Relaxed crystal structures

Ba2Zr2Ru7 (P-3m1), relaxed in r2SCAN:
{"group": "P-3m1", "cell": {"a": 5.077, "c": 11.068}, "sites": [["Ba", "2d", "1/3", "2/3", 0.3864], ["Zr", "2d", "1/3", "2/3", 0.0605], ["Ru", "1a", 0, 0, 0], ["Ru", "6i", 0.8312, 0.1688, 0.1934]]}

ZrRu2 (Fd-3m), relaxed in r2SCAN:
{"group": "Fd-3m", "origin": 2, "cell": {"a": 7.326}, "sites": [["Zr", "8a", 0.125, 0.125, 0.125], ["Ru", "16d", 0.5, 0.5, 0.5]]}

Ba2Zr2Al7 (P-3m1), relaxed in r2SCAN:
{"group": "P-3m1", "cell": {"a": 5.261, "c": 13.454}, "sites": [["Ba", "2d", "1/3", "2/3", 0.3423], ["Zr", "2d", "1/3", "2/3", 0.0446], ["Al", "1a", 0, 0, 0], ["Al", "6i", 0.83, 0.17, 0.1578]]}

BaZr2Ru3 (P4/mmm), relaxed in PBEsol:
{"group": "P4/mmm", "cell": {"a": 3.27, "c": 10.673}, "sites": [["Ba", "1a", 0, 0, 0], ["Zr", "2g", 0, 0, 0.3467], ["Ru", "1d", 0.5, 0.5, 0.5], ["Ru", "2h", 0.5, 0.5, 0.2152]]}

BaZr2Si2O (Pmmn), relaxed in r2SCAN:
{"group": "Pmmn", "origin": 2, "cell": {"a": 3.818, "b": 3.795, "c": 15.556}, "sites": [["Ba", "2b", 0.25, 0.75, 0.5872], ["Zr", "2a", 0.25, 0.25, 0.0678], ["Zr", "2b", 0.25, 0.75, 0.2544], ["Si", "2a", 0.25, 0.25, 0.8913], ["Si", "2b", 0.25, 0.75, 0.7889], ["O", "2b", 0.25, 0.75, 0.3917]]}

BaZr2RuGe (P4/nmm), relaxed in PBEsol:
{"group": "P4/nmm", "origin": 2, "cell": {"a": 4.482, "c": 12.406}, "sites": [["Ba", "2c", 0.25, 0.25, 0.6196], ["Zr", "4f", 0.75, 0.25, 0.1313], ["Ru", "2c", 0.25, 0.25, -0.0036], ["Ge", "2c", 0.25, 0.25, 0.2792]]}

Ba2Zr2Al7Te (P-3m1), relaxed in r2SCAN:
{"group": "P-3m1", "cell": {"a": 5.242, "c": 13.387}, "sites": [["Ba", "2d", "1/3", "2/3", 0.3577], ["Zr", "2d", "1/3", "2/3", 0.0454], ["Al", "1a", 0, 0, 0], ["Al", "6i", 0.8299, 0.1701, 0.1587], ["Te", "1b", 0, 0, 0.5]]}

Ba2Zr2CdAl7 (P-3m1), relaxed in r2SCAN:
{"group": "P-3m1", "cell": {"a": 5.266, "c": 13.416}, "sites": [["Ba", "2d", "1/3", "2/3", 0.349], ["Zr", "2d", "1/3", "2/3", 0.0457], ["Al", "1a", 0, 0, 0], ["Al", "6i", 0.8299, 0.1701, 0.1582], ["Cd", "1b", 0, 0, 0.5]]}

Ba2Zr2Al7Pb (P-3m1), relaxed in r2SCAN:
{"group": "P-3m1", "cell": {"a": 5.26, "c": 13.511}, "sites": [["Ba", "2d", "1/3", "2/3", 0.3564], ["Zr", "2d", "1/3", "2/3", 0.0463], ["Al", "1a", 0, 0, 0], ["Al", "6i", 0.8299, 0.1701, 0.1569], ["Pb", "1b", 0, 0, 0.5]]}

Ba2Zr2Al7Bi (P-3m1), relaxed in r2SCAN:
{"group": "P-3m1", "cell": {"a": 5.263, "c": 13.4}, "sites": [["Ba", "2d", "1/3", "2/3", 0.3672], ["Zr", "2d", "1/3", "2/3", 0.0473], ["Al", "1a", 0, 0, 0], ["Al", "6i", 0.8299, 0.1701, 0.1581], ["Bi", "1b", 0, 0, 0.5]]}

Ba2Zr2Al7Bi (P-3m1), relaxed in PBEsol:
{"group": "P-3m1", "cell": {"a": 5.26, "c": 12.777}, "sites": [["Ba", "2d", "1/3", "2/3", 0.368], ["Zr", "2d", "1/3", "2/3", 0.0496], ["Al", "1a", 0, 0, 0], ["Al", "6i", 0.8297, 0.1703, 0.1651], ["Bi", "1b", 0, 0, 0.5]]}

Ba2Zr2Al7As (P-3m1), relaxed in PBEsol:
{"group": "P-3m1", "cell": {"a": 5.233, "c": 12.114}, "sites": [["Ba", "2d", "1/3", "2/3", 0.3859], ["Zr", "2d", "1/3", "2/3", 0.0527], ["Al", "1a", 0, 0, 0], ["Al", "6i", 0.8298, 0.1702, 0.1746], ["As", "1b", 0, 0, 0.5]]}

Ba4Zr4Al14Te (P2/m), relaxed in PBEsol:
{"group": "P2/m", "cell": {"a": 9.071, "b": 5.234, "c": 12.909, "beta": 89.87}, "sites": [["Ba", "2m", 0.3196, 0, 0.3529], ["Ba", "2n", 0.8447, 0.5, 0.3562], ["Zr", "2m", 0.3341, 0, 0.0467], ["Zr", "2n", 0.8326, 0.5, 0.0472], ["Al", "1a", 0, 0, 0], ["Al", "1e", 0.5, 0.5, 0], ["Al", "2m", 0.8299, 0, 0.1628], ["Al", "2n", 0.3294, 0.5, 0.1655], ["Al", "4o", 0.0847, 0.2551, 0.1617], ["Al", "4o", 0.5844, 0.2449, 0.1658], ["Te", "1c", 0, 0, 0.5]]}

Ba4Zr4Al14Te (P2/m), relaxed in r2SCAN:
{"group": "P2/m", "cell": {"a": 9.105, "b": 5.254, "c": 13.339, "beta": 89.78}, "sites": [["Ba", "2m", 0.3191, 0, 0.3487], ["Ba", "2n", 0.8433, 0.5, 0.3523], ["Zr", "2m", 0.334, 0, 0.0453], ["Zr", "2n", 0.8326, 0.5, 0.0457], ["Al", "1a", 0, 0, 0], ["Al", "1e", 0.5, 0.5, 0], ["Al", "2m", 0.8295, 0, 0.1581], ["Al", "2n", 0.329, 0.5, 0.1606], ["Al", "4o", 0.0844, 0.2551, 0.157], ["Al", "4o", 0.5841, 0.2448, 0.1607], ["Te", "1c", 0, 0, 0.5]]}

Ba4Zr4Al14Te (P-3m1), relaxed in r2SCAN:
{"group": "P-3m1", "cell": {"a": 5.252, "c": 26.527}, "sites": [["Ba", "2d", "1/3", "2/3", 0.9284], ["Ba", "2d", "1/3", "2/3", 0.4256], ["Zr", "2d", "1/3", "2/3", 0.2746], ["Zr", "2d", "1/3", "2/3", 0.7712], ["Al", "2c", 0, 0, 0.2524], ["Al", "6i", 0.8302, 0.1698, 0.3324], ["Al", "6i", 0.8299, 0.1701, 0.8277], ["Te", "1a", 0, 0, 0]]}

Ba4Zr4Al14Te (P4/mmm), relaxed in r2SCAN:
{"group": "P4/mmm", "cell": {"a": 4.01, "c": 35.442}, "sites": [["Ba", "2g", 0, 0, 0.3302], ["Ba", "2h", 0.5, 0.5, 0.4407], ["Zr", "2g", 0, 0, 0.0572], ["Zr", "2h", 0.5, 0.5, 0.1839], ["Al", "2f", 0, 0.5, 0], ["Al", "4i", 0, 0.5, 0.1218], ["Al", "4i", 0, 0.5, 0.2454], ["Al", "2h", 0.5, 0.5, 0.0619], ["Al", "2g", 0, 0, 0.1855], ["Te", "1b", 0, 0, 0.5]]}
